Relaxed structures from a DFT study of the reaction H(g) + H* → H2(g) (abstraction by a radical) at a surface Ga atom on H-covered GaN(0001)

They can include metastable forms and reference structures, such as a clean host or a free molecule. Learned potentials proposed many of the starting structures, and made any amorphous part.

A slab (B3F9Ga48H18N48), relaxed in r2SCAN+rVV10 with the first 45 atoms held:
126
Lattice="11.0051 0 0 -5.5026 9.5307 0 0 0 27.5" pbc="T T F"
F 3.091 1.156 6
F 8.459 2.099 6
F -0.544 3.099 6
F -2.412 4.332 6
F 2.956 5.276 6
F 4.958 6.276 6
F 3.091 7.509 6
F -2.546 8.453 6
F -0.544 9.453 6
B 3.668 0 6.457
B -1.834 3.177 6.457
B 3.668 6.354 6.457
H 9.171 0 6.987
H 0.917 1.588 6.987
H 6.42 1.588 6.987
H 3.668 3.177 6.987
H 0.917 4.765 6.987
H 6.42 4.765 6.987
H -1.834 6.354 6.987
H -4.585 7.942 6.987
H 0.917 7.942 6.987
N 3.668 0 7.997
N 9.171 0 7.997
N 0.917 1.588 7.997
N 6.42 1.588 7.997
N -1.834 3.177 7.997
N 3.668 3.177 7.997
N 0.917 4.765 7.997
N 6.42 4.765 7.997
N -1.834 6.354 7.997
N 3.668 6.354 7.997
N -4.585 7.942 7.997
N 0.917 7.942 7.997
Ga 1.834 0 8.635
Ga 7.337 0 8.635
Ga -0.917 1.588 8.635
Ga 4.586 1.588 8.635
Ga 1.834 3.177 8.635
Ga 7.337 3.177 8.635
Ga -0.917 4.765 8.635
Ga 4.585 4.765 8.635
Ga -3.668 6.354 8.635
Ga 1.834 6.354 8.635
Ga -0.917 7.942 8.635
Ga 4.585 7.942 8.635
N 1.83 0 10.58
N 7.337 0 10.566
N -0.915 1.585 10.58
N 4.587 1.592 10.58
N 1.834 3.177 10.566
N 7.333 3.177 10.58
N -0.915 4.769 10.58
N 4.588 4.762 10.58
N -3.668 6.354 10.566
N 1.83 6.354 10.579
N -0.915 7.939 10.579
N 4.587 7.946 10.58
Ga 3.668 0 11.224
Ga 9.17 0 11.226
Ga 0.918 1.589 11.226
Ga 6.42 1.587 11.226
Ga -1.834 3.177 11.224
Ga 3.667 3.177 11.226
Ga 0.918 4.764 11.226
Ga 6.42 4.766 11.226
Ga -1.835 6.354 11.226
Ga 3.668 6.354 11.224
Ga -4.585 7.941 11.226
Ga 0.918 7.943 11.226
N 3.668 0 13.188
N 9.164 0 13.162
N 0.92 1.594 13.162
N 6.423 1.583 13.162
N -1.834 3.177 13.188
N 3.662 3.177 13.162
N 0.92 4.76 13.162
N 6.423 4.771 13.162
N -1.841 6.354 13.162
N 3.668 6.354 13.188
N -4.582 7.937 13.162
N 0.92 7.948 13.162
Ga 1.807 0 13.805
Ga -0.903 1.565 13.805
Ga 4.599 1.612 13.805
Ga 7.309 3.177 13.805
Ga 4.599 4.742 13.805
Ga -0.903 4.789 13.805
Ga 1.807 6.354 13.805
Ga -0.903 7.919 13.805
Ga 4.599 7.966 13.805
Ga 7.337 0 13.854
Ga 1.834 3.177 13.854
Ga -3.668 6.354 13.855
N 1.81 0 15.764
N 7.337 0 15.764
N -0.905 1.568 15.764
N 4.597 1.609 15.764
N 1.834 3.177 15.764
N 7.313 3.177 15.764
N 4.598 4.745 15.764
N -0.905 4.786 15.764
N -3.668 6.354 15.764
N 1.81 6.354 15.764
N -0.905 7.921 15.764
N 4.598 7.963 15.764
Ga 3.668 0 16.041
Ga -1.834 3.177 16.041
Ga 3.668 6.354 16.041
Ga 9.146 0 16.52
Ga 0.929 1.61 16.521
Ga 6.432 1.567 16.52
Ga 3.643 3.177 16.521
Ga 0.93 4.744 16.52
Ga 6.432 4.787 16.52
Ga -1.859 6.354 16.521
Ga -4.573 7.921 16.521
Ga 0.93 7.964 16.52
H 9.178 0 18.067
H 0.914 1.583 18.067
H 6.416 1.594 18.067
H 3.675 3.177 18.067
H 0.914 4.771 18.067
H 6.416 4.76 18.067
H -1.828 6.354 18.067
H -4.589 7.948 18.067
H 0.914 7.937 18.067

A slab (B3F9Ga48H17N48, net moment 1 μB), relaxed in r2SCAN+rVV10 with the first 45 atoms held:
125
Lattice="11.0051 0 0 -5.5026 9.5307 0 0 0 27.5" pbc="T T F"
F 3.091 1.156 6
F 8.459 2.099 6
F -0.544 3.099 6
F -2.412 4.332 6
F 2.956 5.276 6
F 4.958 6.276 6
F 3.091 7.509 6
F -2.546 8.453 6
F -0.544 9.453 6
B 3.668 0 6.457
B -1.834 3.177 6.457
B 3.668 6.354 6.457
H 9.171 0 6.987
H 0.917 1.588 6.987
H 6.42 1.588 6.987
H 3.668 3.177 6.987
H 0.917 4.765 6.987
H 6.42 4.765 6.987
H -1.834 6.354 6.987
H -4.585 7.942 6.987
H 0.917 7.942 6.987
N 3.668 0 7.997
N 9.171 0 7.997
N 0.917 1.588 7.997
N 6.42 1.588 7.997
N -1.834 3.177 7.997
N 3.668 3.177 7.997
N 0.917 4.765 7.997
N 6.42 4.765 7.997
N -1.834 6.354 7.997
N 3.668 6.354 7.997
N -4.585 7.942 7.997
N 0.917 7.942 7.997
Ga 1.834 0 8.635
Ga 7.337 0 8.635
Ga -0.917 1.588 8.635
Ga 4.586 1.588 8.635
Ga 1.834 3.177 8.635
Ga 7.337 3.177 8.635
Ga -0.917 4.765 8.635
Ga 4.585 4.765 8.635
Ga -3.668 6.354 8.635
Ga 1.834 6.354 8.635
Ga -0.917 7.942 8.635
Ga 4.585 7.942 8.635
N 1.83 -0.001 10.579
N 7.337 0 10.566
N -0.915 1.585 10.58
N 4.587 1.592 10.58
N 1.834 3.177 10.566
N 7.333 3.177 10.579
N -0.915 4.769 10.58
N 4.588 4.762 10.58
N -3.668 6.354 10.566
N 1.83 6.354 10.579
N -0.915 7.939 10.58
N 4.587 7.946 10.58
Ga 3.668 -0.001 11.223
Ga 9.17 0 11.227
Ga 0.917 1.589 11.225
Ga 6.421 1.587 11.225
Ga -1.834 3.177 11.225
Ga 3.667 3.177 11.227
Ga 0.917 4.765 11.226
Ga 6.421 4.766 11.225
Ga -1.835 6.354 11.227
Ga 3.668 6.354 11.224
Ga -4.585 7.941 11.227
Ga 0.918 7.943 11.227
N 3.667 -0.001 13.188
N 9.164 0 13.163
N 0.92 1.592 13.161
N 6.425 1.583 13.161
N -1.833 3.177 13.189
N 3.662 3.177 13.164
N 0.92 4.761 13.161
N 6.425 4.771 13.161
N -1.841 6.354 13.163
N 3.667 6.355 13.188
N -4.583 7.936 13.163
N 0.92 7.949 13.163
Ga 1.807 -0.001 13.806
Ga -0.903 1.564 13.807
Ga 4.601 1.609 13.802
Ga 7.311 3.177 13.806
Ga 4.601 4.744 13.803
Ga -0.903 4.79 13.807
Ga 1.806 6.355 13.807
Ga -0.904 7.919 13.807
Ga 4.599 7.965 13.807
Ga 7.337 0 13.856
Ga 1.831 3.177 13.851
Ga -3.668 6.354 13.856
N 1.809 -0.001 15.766
N 7.338 0 15.766
N 4.605 1.601 15.766
N 10.099 1.566 15.765
N 1.818 3.177 15.764
N 7.315 3.177 15.764
N -0.906 4.788 15.766
N 4.606 4.753 15.765
N -3.667 6.354 15.765
N 1.808 6.355 15.766
N -0.906 7.92 15.766
N 4.596 7.964 15.766
Ga -1.832 3.177 16.042
Ga 3.666 6.356 16.047
Ga -1.837 9.528 16.048
Ga 9.146 0 16.523
Ga 0.927 1.605 16.525
Ga 6.438 1.568 16.524
Ga 3.64 3.176 16.525
Ga 0.926 4.748 16.525
Ga 6.438 4.786 16.524
Ga -1.859 6.354 16.523
Ga 6.43 7.919 16.522
Ga 0.928 7.966 16.522
H 9.177 0 18.07
H 0.904 1.578 18.073
H 6.428 1.596 18.071
H 0.904 4.776 18.073
H 6.428 4.758 18.071
H -1.829 6.354 18.07
H 0.913 7.939 18.069
H 6.415 7.946 18.069
